Relaxed structures: Im-3m W(110) on F-43m HoAuSn(110)

9 cells of W(110) on 2 of HoAuSn(110), with [1-1-1] along [1-1-2]; the film is strained by −0.9% and −0.9% in the plane and +0.9% along its normal. The learned potential PET-MAD placed the film on the substrate, for up to three pairs of terminations. DFT then relaxed up to 6 Å on each side of the interface, with the rest of the substrate held and the rest of the film rigid, and the same atoms of each slab alone.

The interface (Au20Ho20Sn20W54), relaxed in r2SCAN+rVV10:
114
Lattice="4.6936 6.6378 0 -4.6936 6.6378 0 0 0 50.4" pbc="T T F"
Sn -2.348 6.595 7.663
Sn 2.345 6.595 7.663
Au -0.001 1.532 7.846
Au -0.001 8.17 7.846
Ho -2.35 3.34 7.87
Ho 2.344 3.34 7.87
Ho 0 0.022 10.19
Sn 0 3.345 10.197
Au -2.346 5.004 10.221
Au 2.348 5.004 10.221
Ho 0 6.66 10.19
Sn 0 9.983 10.197
Au 0 1.659 12.583
Ho -2.347 3.319 12.583
Ho 2.347 3.319 12.583
Sn -2.347 6.638 12.583
Sn 2.347 6.638 12.583
Au 0 8.297 12.583
Ho 0 0 14.93
Sn 0 3.319 14.93
Au -2.347 4.978 14.93
Au 2.347 4.978 14.93
Ho 0 6.638 14.93
Sn 0 9.957 14.93
Au 0 1.659 17.276
Ho -2.347 3.319 17.276
Ho 2.347 3.319 17.276
Sn -2.347 6.638 17.276
Sn 2.347 6.638 17.276
Au 0 8.297 17.276
Ho 0 0 19.623
Sn 0 3.319 19.623
Au -2.347 4.978 19.623
Au 2.347 4.978 19.623
Ho 0 6.638 19.623
Sn 0 9.957 19.623
Au 0 1.659 21.97
Ho -2.347 3.319 21.97
Ho 2.347 3.319 21.97
Sn -2.347 6.638 21.97
Sn 2.347 6.638 21.97
Au 0 8.297 21.97
Ho 0 0 24.317
Sn 0 3.319 24.317
Au -2.347 4.978 24.317
Au 2.347 4.978 24.317
Ho 0 6.638 24.317
Sn 0 9.957 24.317
Au -0.017 1.63 26.625
Au 0.002 8.354 26.584
Ho 2.328 3.334 26.689
Ho -2.331 3.357 26.714
Sn -2.31 6.621 26.669
Sn 2.303 6.609 26.692
Ho 0.034 13.134 28.929
Ho 0.002 6.93 29.029
Sn 0.039 3.008 29.096
Au -2.132 5.025 29.088
Au 2.16 4.989 29.111
Sn -0.049 10.082 29.073
W 1.849 3.223 31.436
W -0.83 3.982 31.535
W 1.263 11.293 31.537
W 0.248 1.08 31.584
W 3.416 5.391 31.575
W -1.855 6.88 31.593
W 2.349 8.34 31.553
W -0.26 9.023 31.589
W 0.823 6.093 31.658
W -0.236 2.461 33.774
W 1.308 4.66 33.779
W -1.316 5.405 33.793
W -3.911 6.137 33.788
W 2.885 6.891 33.779
W 0.261 7.615 33.816
W -2.341 8.358 33.789
W 1.83 9.824 33.766
W -0.784 10.564 33.781
W 0.266 0.978 36.041
W 1.831 3.19 36.041
W -0.78 3.931 36.037
W 3.391 5.405 36.04
W 0.79 6.145 36.037
W -1.826 6.878 36.038
W 2.355 8.36 36.033
W -0.255 9.095 36.04
W 1.307 11.303 36.037
W -0.257 2.454 38.289
W 1.308 4.667 38.289
W -1.3 5.404 38.289
W -3.908 6.142 38.289
W 2.872 6.88 38.289
W 0.265 7.617 38.289
W -2.343 8.355 38.289
W 1.829 9.83 38.289
W -0.778 10.567 38.289
W 0.266 0.978 40.532
W 1.83 3.19 40.532
W -0.777 3.928 40.532
W 3.395 5.403 40.532
W 0.787 6.14 40.532
W -1.82 6.878 40.532
W 2.352 8.353 40.532
W -0.256 9.09 40.532
W 1.309 11.303 40.532
W -0.257 2.451 42.704
W 1.307 4.664 42.704
W -1.3 5.401 42.704
W -3.908 6.139 42.704
W 2.872 6.876 42.704
W 0.264 7.614 42.704
W -2.343 8.351 42.704
W 1.829 9.827 42.704
W -0.779 10.564 42.704

The strained slab of Im-3m W(110) alone (W54), relaxed in r2SCAN+rVV10:
54
Lattice="4.6936 6.6378 0 -4.6936 6.6378 0 0 0 25.6" pbc="T T F"
W 0.255 0.976 7.244
W 1.819 3.188 7.244
W -0.788 3.926 7.244
W 3.384 5.401 7.244
W 0.776 6.138 7.244
W -1.831 6.876 7.244
W 2.341 8.351 7.244
W -0.267 9.088 7.244
W 1.298 11.301 7.244
W -0.267 2.451 9.418
W 1.298 4.664 9.418
W -1.31 5.401 9.418
W -3.917 6.139 9.418
W 2.862 6.876 9.418
W 0.254 7.614 9.418
W -2.353 8.351 9.418
W 1.819 9.826 9.418
W -0.789 10.564 9.418
W 0.254 0.976 11.681
W 1.819 3.189 11.681
W -0.789 3.926 11.681
W 3.383 5.402 11.681
W 0.776 6.139 11.681
W -1.832 6.877 11.681
W 2.34 8.352 11.681
W -0.267 9.089 11.681
W 1.297 11.302 11.681
W -0.267 2.452 13.928
W 1.297 4.664 13.928
W -1.31 5.402 13.928
W -3.918 6.139 13.928
W 2.862 6.877 13.928
W 0.254 7.614 13.928
W -2.353 8.352 13.928
W 1.819 9.827 13.928
W -0.789 10.565 13.928
W 0.256 0.975 16.171
W 1.82 3.187 16.171
W -0.787 3.925 16.171
W 3.385 5.4 16.171
W 0.777 6.138 16.171
W -1.831 6.875 16.171
W 2.342 8.35 16.171
W -0.266 9.088 16.171
W 1.299 11.3 16.171
W -0.268 2.448 18.343
W 1.297 4.661 18.343
W -1.31 5.399 18.343
W -3.918 6.136 18.343
W 2.862 6.874 18.343
W 0.254 7.611 18.343
W -2.354 8.349 18.343
W 1.819 9.824 18.343
W -0.789 10.561 18.343
